Relaxed structures: P4/mmm SrNb4O6(001) on I4/mmm TiAl3(001)

4 cells of SrNb4O6(001) on 5 of TiAl3(001), with [010] along [120]; the film is strained by +2.5% and +2.5% in the plane and −1.1% along its normal. The learned potential PET-MAD placed the film on the substrate, for up to three pairs of terminations. DFT then relaxed up to 6 Å on each side of the interface, with the rest of the substrate held and the rest of the film rigid, and the same atoms of each slab alone.

The interface (45 Al, 32 Nb, 48 O, 8 Sr and 15 Ti atoms), relaxed in r2SCAN+rVV10:
148
Lattice="3.8156 7.6313 0 -7.6313 3.8156 0 0 0 40.32" pbc="T T F"
Al -3.816 1.908 6.703
Al 0 1.908 6.703
Al -5.726 3.818 6.703
Al -1.91 3.818 6.703
Al 1.906 3.818 6.703
Al -3.816 5.724 6.703
Al 0 5.724 6.703
Al -1.91 7.633 6.703
Al 1.906 7.633 6.703
Al -3.816 9.539 6.703
Ti -7.63 3.814 8.743
Ti -3.815 3.814 8.743
Ti 0.001 3.814 8.743
Ti -3.815 7.63 8.743
Ti 0.001 7.63 8.743
Al -1.908 1.907 8.802
Al -5.724 5.723 8.802
Al -1.908 5.723 8.802
Al 1.907 5.723 8.802
Al -1.908 9.539 8.802
Al -3.816 1.907 10.889
Al 0 1.907 10.889
Al -5.724 3.816 10.888
Al -1.909 3.816 10.888
Al 1.907 3.816 10.888
Al -3.816 5.723 10.889
Al 0 5.723 10.889
Al -1.909 7.632 10.888
Al 1.907 7.632 10.888
Al -3.816 9.538 10.889
Al -0.013 0.006 13.024
Ti -1.918 1.913 13.014
Al -3.813 3.824 13.011
Al 0.004 3.815 13.017
Ti -5.727 5.709 13.02
Ti -1.905 5.737 13.003
Ti 1.92 5.72 13.016
Al -3.827 7.621 13.015
Al 0.014 7.628 13.012
Ti -1.911 9.538 13.007
Al -3.752 1.907 15.091
Al -0.034 1.889 15.121
Al -1.929 3.842 15.082
Al -5.73 3.874 15.1
Al 0.05 5.747 15.097
Al -5.711 7.591 15.126
Al -1.905 7.579 15.078
Al -3.882 9.528 15.104
Al -3.835 5.725 15.181
Al 1.912 7.634 15.214
Al -1.896 9.539 16.746
Ti -0.027 3.829 16.939
Al -1.894 5.614 17.238
Ti -4.04 3.78 17.471
Ti -3.578 7.687 17.47
Ti -0.025 7.869 17.468
Ti -3.778 11.178 17.482
Al -1.695 1.959 17.567
Al 1.698 5.636 17.593
Al -5.812 5.949 17.642
Nb -0.037 3.814 19.368
Nb -1.888 9.529 19.375
O -4.512 3.698 19.464
O -3.062 7.713 19.458
O -0.091 8.336 19.471
O -3.699 10.707 19.471
O -1.119 1.971 19.598
O 1.135 5.617 19.587
Nb -3.731 5.692 19.579
O -5.787 6.462 19.568
Nb 1.918 7.613 19.591
O -1.823 4.851 19.658
Nb -4.712 3.776 21.549
Nb -0.95 1.878 21.615
O -2.844 2.828 21.641
O -6.646 4.745 21.616
Nb 0.996 5.699 21.612
Nb -5.698 6.634 21.579
O -0.938 6.655 21.627
Nb -2.88 7.614 21.551
Nb 0.004 8.529 21.558
O -4.745 8.569 21.612
Nb -3.779 10.509 21.553
Nb -1.894 4.768 21.651
Nb 0.029 3.782 23.648
Nb -3.802 5.701 23.62
Nb 1.926 7.602 23.618
O -0.945 1.88 23.714
O -4.742 3.784 23.674
O -1.886 4.755 23.737
O 0.994 5.69 23.712
O -5.704 6.639 23.701
O -2.856 7.614 23.673
O 0.015 8.551 23.676
Nb -1.887 9.511 23.663
O -3.788 10.476 23.674
O -2.84 2.835 25.725
O -6.656 4.742 25.725
O -0.933 6.65 25.725
O -4.748 8.558 25.725
Nb -0.934 1.886 25.8
Nb -4.75 3.793 25.8
Nb -1.884 4.742 25.8
Nb 0.974 5.701 25.8
Nb -5.7 6.65 25.8
Nb -2.842 7.609 25.8
Nb 0.024 8.557 25.8
Nb -3.792 10.465 25.8
Nb 0.021 3.789 27.718
Nb -3.794 5.697 27.718
Nb 1.929 7.604 27.718
Nb -1.886 9.512 27.718
O -0.93 1.881 27.907
O -4.746 3.789 27.907
O -1.887 4.742 27.908
O 0.977 5.697 27.907
O -5.702 6.65 27.908
O -2.838 7.604 27.907
O 0.021 8.558 27.908
O -3.794 10.466 27.908
Sr -2.801 2.881 29.553
Sr -6.617 4.789 29.553
Sr -0.894 6.697 29.553
Sr -4.709 8.605 29.553
O -0.02 3.747 29.811
O -3.836 5.655 29.811
O 1.887 7.562 29.811
O -1.928 9.47 29.811
O -0.912 1.916 31.705
O -4.727 3.823 31.705
Nb 0.093 3.924 31.73
O -1.813 4.909 31.743
O 0.996 5.731 31.705
Nb -3.723 5.832 31.73
O -5.629 6.817 31.743
O -2.819 7.639 31.705
Nb 2.001 7.739 31.73
O 0.094 8.725 31.743
Nb -1.815 9.647 31.73
O -3.721 10.633 31.743
Sr -2.687 3.114 33.259
Sr -6.502 5.021 33.259
Sr -0.779 6.929 33.259
Sr -4.595 8.837 33.259
O -0.105 3.591 33.619
O -3.92 5.499 33.619
O 1.803 7.407 33.619
O -2.013 9.314 33.619

The strained slab of P4/mmm SrNb4O6(001) alone (32 Nb, 48 O and 8 Sr atoms), relaxed in r2SCAN+rVV10:
88
Lattice="3.8156 7.6313 0 -7.6313 3.8156 0 0 0 28" pbc="T T F"
O -0.88 1.807 6.992
O -4.695 3.715 6.992
O -1.833 4.671 6.993
O 1.028 5.623 6.992
O -5.649 6.579 6.993
O -2.787 7.531 6.992
O 0.075 8.486 6.993
O -3.741 10.394 6.993
Nb 0.075 3.72 7.104
Nb -3.741 5.627 7.103
Nb 1.984 7.535 7.103
Nb -1.832 9.443 7.104
Nb -0.881 1.807 9.003
Nb -4.696 3.716 9.002
Nb -1.832 4.672 9.004
Nb 1.028 5.624 9.002
Nb -5.647 6.579 9.004
Nb -2.788 7.531 9.002
Nb 0.076 8.487 9.004
Nb -3.74 10.395 9.004
O -2.787 2.763 9.117
O -6.603 4.671 9.117
O -0.879 6.579 9.117
O -4.695 8.487 9.117
O -0.878 1.808 11.156
O -4.694 3.716 11.156
Nb 0.073 3.717 11.154
O -1.834 4.672 11.156
Nb -3.743 5.624 11.154
O 1.029 5.624 11.156
O -5.65 6.58 11.156
O -2.786 7.531 11.156
Nb 1.981 7.532 11.154
O 0.074 8.487 11.156
Nb -1.835 9.44 11.154
O -3.742 10.395 11.156
Nb -0.881 1.814 13.245
O -2.788 2.763 13.169
Nb -4.697 3.721 13.245
O -6.603 4.67 13.169
Nb -1.831 4.67 13.245
Nb 1.027 5.629 13.245
Nb -5.647 6.577 13.245
O -0.88 6.578 13.169
Nb -2.789 7.537 13.245
O -4.695 8.486 13.169
Nb 0.077 8.485 13.245
Nb -3.739 10.393 13.245
Nb 0.074 3.717 15.162
Nb -3.741 5.624 15.162
Nb 1.982 7.532 15.162
Nb -1.834 9.44 15.162
O -0.878 1.809 15.351
O -4.693 3.717 15.351
O -1.834 4.67 15.352
O 1.03 5.625 15.351
O -5.649 6.578 15.352
O -2.785 7.532 15.351
O 0.074 8.486 15.352
O -3.742 10.393 15.352
Sr -2.749 2.809 16.998
Sr -6.564 4.717 16.998
Sr -0.841 6.625 16.998
Sr -4.656 8.533 16.998
O 0.032 3.675 17.255
O -3.783 5.582 17.255
O 1.94 7.49 17.255
O -1.875 9.398 17.255
O -0.859 1.843 19.149
O -4.674 3.751 19.149
O 1.049 5.659 19.149
O -2.767 7.567 19.149
Nb 0.146 3.852 19.175
O -1.761 4.837 19.187
Nb -3.67 5.76 19.175
O -5.576 6.745 19.187
Nb 2.054 7.667 19.175
O 0.147 8.653 19.187
Nb -1.762 9.575 19.175
O -3.668 10.561 19.187
Sr -2.634 3.042 20.703
Sr -6.45 4.949 20.703
Sr -0.726 6.857 20.703
Sr -4.542 8.765 20.703
O -0.052 3.519 21.064
O -3.868 5.427 21.064
O 1.856 7.335 21.064
O -1.96 9.242 21.064

The interface (45 Al, 32 Nb, 48 O, 8 Sr and 15 Ti atoms), relaxed in r2SCAN+rVV10:
148
Lattice="3.8156 7.6313 0 -7.6313 3.8156 0 0 0 40.32" pbc="T T F"
Al -3.818 3.811 6.789
Al -0.002 3.811 6.789
Al -3.818 7.626 6.789
Al -0.002 7.627 6.789
Al 3.814 7.626 6.789
Ti -1.91 1.902 6.894
Ti -5.726 5.718 6.894
Ti -1.91 5.718 6.894
Ti 1.906 5.718 6.894
Ti -1.91 9.534 6.894
Al -3.817 1.909 8.939
Al -0.001 1.909 8.939
Al -5.727 3.814 8.939
Al -1.912 3.814 8.939
Al 1.904 3.814 8.939
Al -3.817 5.724 8.939
Al -0.001 5.724 8.939
Al -1.912 7.63 8.939
Al 1.904 7.63 8.939
Al -3.817 9.54 8.939
Ti 0 0 11.141
Al -1.909 1.908 11.077
Ti -3.816 3.816 11.141
Ti 0 3.816 11.141
Al -5.725 5.723 11.077
Al -1.909 5.723 11.077
Al 1.906 5.723 11.077
Ti -3.816 7.631 11.141
Ti 0 7.631 11.141
Al -1.909 9.539 11.077
Al -0.002 1.901 13.239
Al -5.718 3.814 13.239
Al -1.909 3.815 13.229
Al 1.9 3.817 13.239
Al -3.815 5.73 13.239
Al -0.009 5.736 13.244
Al -1.896 7.639 13.244
Al 1.894 7.623 13.244
Al -3.817 9.539 13.23
Al 0.007 9.526 13.244
Al -7.611 3.81 15.266
Al -3.812 3.837 15.266
Al -0.007 3.794 15.267
Al -3.838 7.636 15.267
Ti -1.889 1.822 15.383
Ti 1.821 5.702 15.383
Ti -1.93 5.809 15.383
Al -0.002 7.631 15.406
Ti -1.824 9.56 15.383
Ti -5.725 5.723 15.674
Al -1.91 3.816 16.995
Al -3.818 9.539 16.995
Al -3.582 1.932 17.529
Al -0.239 5.698 17.529
Al 1.93 7.395 17.529
Al -1.936 7.867 17.529
Al -0.152 2.065 17.567
Al -5.883 3.667 17.568
Al -3.669 5.567 17.567
Al -5.569 7.78 17.567
O -3.052 1.994 19.448
O -0.126 2.584 19.433
O -6.403 3.694 19.433
O -3.698 5.049 19.433
O -0.771 5.636 19.448
O 1.99 6.864 19.449
O -5.053 7.753 19.433
O -1.999 8.4 19.449
Nb -1.913 3.816 19.61
Nb -5.728 5.723 19.574
Nb -0.005 7.631 19.63
Nb -3.821 9.54 19.611
Nb -2.888 1.928 21.538
Nb -0.016 2.836 21.521
Nb -6.656 3.804 21.521
Nb -3.809 4.797 21.522
Nb -0.938 5.703 21.538
Nb 1.924 6.699 21.539
Nb -4.802 7.642 21.521
Nb -1.933 8.565 21.538
O -0.958 0.956 21.615
O -4.775 2.863 21.615
O 0.95 4.768 21.614
O -2.868 6.677 21.615
O -2.877 1.912 23.629
O -0.014 2.85 23.624
O -6.67 3.807 23.623
Nb -1.916 3.815 23.622
O -3.816 4.786 23.624
Nb -5.732 5.723 23.622
O -0.953 5.716 23.629
O 1.907 6.688 23.63
O -4.79 7.636 23.623
Nb -0.009 7.631 23.621
O -1.921 8.579 23.63
Nb -3.824 9.538 23.622
O -0.962 0.955 25.655
Nb -2.871 1.914 25.731
O -4.777 2.863 25.655
Nb -0.005 2.862 25.73
Nb -6.687 3.821 25.731
Nb -3.821 4.77 25.73
O 0.946 4.771 25.655
Nb -0.963 5.729 25.731
O -2.87 6.678 25.655
Nb 1.902 6.678 25.73
Nb -4.779 7.637 25.731
Nb -1.913 8.585 25.73
Nb -1.916 3.817 27.648
Nb -5.731 5.724 27.648
Nb -0.008 7.632 27.648
Nb -3.824 9.54 27.648
O -2.868 1.909 27.837
O -0.008 2.862 27.839
O -6.683 3.817 27.837
O -3.824 4.77 27.839
O -0.96 5.725 27.837
O 1.9 6.678 27.839
O -4.775 7.632 27.837
O -1.916 8.586 27.839
Sr -0.923 1.001 29.484
Sr -4.739 2.909 29.484
Sr 0.985 4.817 29.484
Sr -2.831 6.725 29.484
O -1.958 3.775 29.741
O -5.773 5.683 29.741
O -0.05 7.59 29.741
O -3.865 9.498 29.741
O -2.849 1.944 31.635
O -6.664 3.851 31.635
O -0.941 5.759 31.635
O -4.757 7.667 31.635
O 0.065 3.03 31.673
Nb -1.844 3.952 31.661
O -3.751 4.937 31.673
Nb -5.66 5.86 31.661
O 1.973 6.845 31.673
Nb 0.064 7.767 31.661
O -1.843 8.753 31.673
Nb -3.752 9.675 31.661
Sr -0.808 1.234 33.189
Sr -4.624 3.142 33.189
Sr 1.1 5.049 33.189
Sr -2.716 6.957 33.189
O -2.042 3.619 33.55
O -5.858 5.527 33.55
O -0.134 7.435 33.55
O -3.95 9.342 33.55

The interface (45 Al, 32 Nb, 48 O, 8 Sr and 15 Ti atoms), relaxed in r2SCAN+rVV10:
148
Lattice="3.8156 7.6313 0 -7.6313 3.8156 0 0 0 40.32" pbc="T T F"
Al -3.816 1.908 6.695
Al 0 1.908 6.695
Al -5.726 3.818 6.695
Al -1.91 3.818 6.695
Al 1.906 3.818 6.695
Al -3.816 5.724 6.695
Al 0 5.724 6.695
Al -1.91 7.633 6.695
Al 1.906 7.633 6.695
Al -3.816 9.539 6.695
Ti -7.63 3.814 8.735
Ti -3.815 3.814 8.735
Ti 0.001 3.814 8.735
Ti -3.815 7.63 8.735
Ti 0.001 7.63 8.735
Al -1.908 1.907 8.794
Al -5.724 5.723 8.794
Al -1.908 5.723 8.794
Al 1.907 5.723 8.794
Al -1.908 9.539 8.794
Al -3.816 1.907 10.881
Al 0 1.907 10.881
Al -5.724 3.816 10.88
Al -1.909 3.816 10.88
Al 1.907 3.816 10.88
Al -3.816 5.723 10.881
Al 0 5.723 10.881
Al -1.909 7.632 10.88
Al 1.907 7.632 10.88
Al -3.816 9.538 10.881
Al 0 -0.001 13.007
Ti -1.926 1.92 12.997
Al -3.826 3.83 12.995
Al -0.015 3.804 12.994
Ti -5.711 5.741 12.997
Ti -1.908 5.723 13.003
Ti 1.895 5.705 12.997
Al -3.801 7.641 12.995
Al 0.011 7.616 12.994
Ti -1.89 9.526 12.997
Al -3.815 1.907 15.062
Al -0.036 1.911 15.112
Al -1.937 3.797 15.128
Al 1.908 3.815 15.062
Al -5.719 3.852 15.112
Al 0.019 5.693 15.127
Al -3.833 5.753 15.128
Al -1.877 7.649 15.128
Al 1.904 7.594 15.112
Al -3.778 9.534 15.112
Al -1.907 5.723 16.943
Ti 0 -0.001 17.011
Al -2.074 1.848 17.14
Al 1.968 5.556 17.14
Al -5.782 5.889 17.141
Al -1.74 9.598 17.141
Ti -0.231 3.69 17.54
Ti -3.939 4.047 17.54
Ti 0.125 7.398 17.54
Ti -3.582 7.755 17.541
O -0.599 3.439 19.511
O -4.189 4.416 19.51
O 0.378 7.029 19.51
O -3.213 8.006 19.51
Sr -7.629 3.816 19.8
Sr -3.813 1.908 20.042
Sr -1.906 5.723 19.995
Sr -5.722 7.631 20.042
O -1.806 1.053 21.26
O -6.575 5.623 21.26
O 2.765 5.823 21.26
O -2.006 10.393 21.26
Nb -0.907 2.881 21.428
Nb -4.748 4.725 21.428
Nb 0.938 6.721 21.428
Nb -2.903 8.566 21.428
O -2.732 3.753 21.641
O 0.065 4.897 21.64
O -3.876 6.549 21.64
O -1.079 7.694 21.64
O -0.714 2.765 23.306
O -4.863 4.531 23.306
O 1.052 6.914 23.305
O -3.097 8.68 23.305
Sr -1.899 5.724 23.549
Sr -3.807 1.908 23.633
Sr -7.624 3.815 23.583
Sr -5.716 7.63 23.633
O -1.901 0.953 25.228
O -5.717 2.861 25.228
O -2.856 3.816 25.227
O 0.006 4.769 25.228
O -6.671 5.724 25.227
O -3.809 6.677 25.228
O -0.948 7.632 25.227
O -4.763 9.54 25.227
Nb -0.949 2.861 25.416
Nb -4.764 4.769 25.416
Nb 0.959 6.677 25.416
Nb -2.856 8.585 25.416
Nb -1.903 0.957 27.334
Nb -5.718 2.864 27.334
Nb -2.852 3.813 27.334
Nb 0.005 4.772 27.334
Nb -6.668 5.721 27.334
Nb -3.811 6.68 27.334
Nb -0.945 7.629 27.334
Nb -4.76 9.537 27.334
O -3.81 1.907 27.413
O -7.626 3.814 27.413
O -1.902 5.722 27.413
O -5.718 7.63 27.413
O -1.899 0.95 29.444
O -5.714 2.858 29.444
Nb -0.948 2.86 29.447
O -2.856 3.814 29.444
Nb -4.763 4.768 29.447
O 0.009 4.766 29.444
O -6.671 5.722 29.444
O -3.807 6.674 29.444
Nb 0.96 6.676 29.447
O -0.948 7.63 29.444
Nb -2.856 8.583 29.447
O -4.764 9.537 29.444
O -3.808 1.904 31.479
O -7.624 3.812 31.479
O -1.901 5.72 31.479
O -5.716 7.627 31.479
Nb -2.85 3.81 31.625
Nb 0.002 4.762 31.626
Nb -6.665 5.718 31.625
Nb -3.813 6.67 31.626
Nb -0.942 7.626 31.625
Nb 1.91 8.578 31.626
Nb -4.757 9.533 31.625
Nb -1.906 10.486 31.626
Nb -0.941 2.867 33.519
Nb -4.757 4.775 33.519
Nb 0.967 6.683 33.519
Nb -2.849 8.59 33.519
O -1.903 0.952 33.642
O -5.719 2.86 33.642
O -2.855 3.813 33.642
O 0.004 4.767 33.642
O -6.67 5.721 33.642
O -3.811 6.675 33.642
O -0.947 7.629 33.642
O -4.763 9.537 33.642

The strained slab of P4/mmm SrNb4O6(001) alone (32 Nb, 48 O and 8 Sr atoms), relaxed in r2SCAN+rVV10:
88
Lattice="3.8156 7.6313 0 -7.6313 3.8156 0 0 0 28" pbc="T T F"
O -0.746 3.253 6.942
O -4.952 4.379 6.943
O 0.771 6.287 6.943
O -2.653 8.977 6.942
Sr -4.045 2.03 7.302
Sr -7.377 3.696 7.302
Sr 1.679 3.937 7.302
Sr -1.654 5.604 7.302
O -1.896 0.955 8.549
O -3.804 6.678 8.549
Nb -0.965 2.815 8.81
O -2.849 3.817 8.799
Nb -4.733 4.818 8.81
O -6.665 5.724 8.799
Nb 0.99 6.726 8.81
O -0.941 7.632 8.799
Nb -2.873 8.539 8.81
O -4.757 9.54 8.799
O -5.711 2.862 9.095
O 0.012 4.77 9.095
O -1.007 2.73 10.72
O -4.691 4.901 10.72
O 1.032 6.809 10.72
O -2.915 8.453 10.72
Sr -3.826 1.918 11.025
Sr -7.592 3.801 11.024
Sr 1.898 3.826 11.025
Sr -1.868 5.709 11.024
O -1.893 0.953 12.64
O -5.708 2.86 12.64
O -2.847 3.815 12.639
O 0.015 4.768 12.64
O -6.662 5.723 12.639
O -3.801 6.676 12.64
O -0.939 7.631 12.639
O -4.755 9.539 12.639
Nb -0.94 2.86 12.828
Nb -4.756 4.768 12.828
Nb 0.968 6.676 12.828
Nb -2.848 8.584 12.828
Nb -1.894 0.956 14.747
Nb -5.71 2.864 14.747
Nb -2.844 3.812 14.747
Nb 0.014 4.771 14.747
Nb -6.659 5.72 14.747
Nb -3.802 6.679 14.747
Nb -0.936 7.628 14.747
Nb -4.752 9.536 14.747
O -3.801 1.906 14.826
O -7.617 3.814 14.826
O -1.894 5.721 14.826
O -5.709 7.629 14.826
O -1.89 0.949 16.857
O -5.706 2.857 16.857
Nb -0.939 2.859 16.859
O -2.847 3.813 16.857
Nb -4.755 4.767 16.859
O 0.018 4.765 16.857
O -6.663 5.721 16.857
O -3.798 6.673 16.857
Nb 0.968 6.675 16.859
O -0.94 7.629 16.857
Nb -2.847 8.583 16.859
O -4.755 9.537 16.857
O -3.8 1.903 18.891
O -7.615 3.811 18.891
O -1.892 5.719 18.891
O -5.707 7.627 18.891
Nb -2.841 3.809 19.038
Nb 0.011 4.761 19.038
Nb -6.657 5.717 19.038
Nb -3.805 6.669 19.038
Nb -0.933 7.625 19.038
Nb 1.919 8.577 19.038
Nb -4.749 9.533 19.038
Nb -1.897 10.485 19.038
Nb -0.933 2.866 20.931
Nb -4.748 4.774 20.931
Nb 0.975 6.682 20.931
Nb -2.84 8.589 20.931
O -1.895 0.951 21.055
O -5.711 2.859 21.055
O -2.846 3.813 21.054
O 0.013 4.767 21.055
O -6.662 5.72 21.054
O -3.803 6.674 21.055
O -0.938 7.628 21.054
O -4.754 9.536 21.054
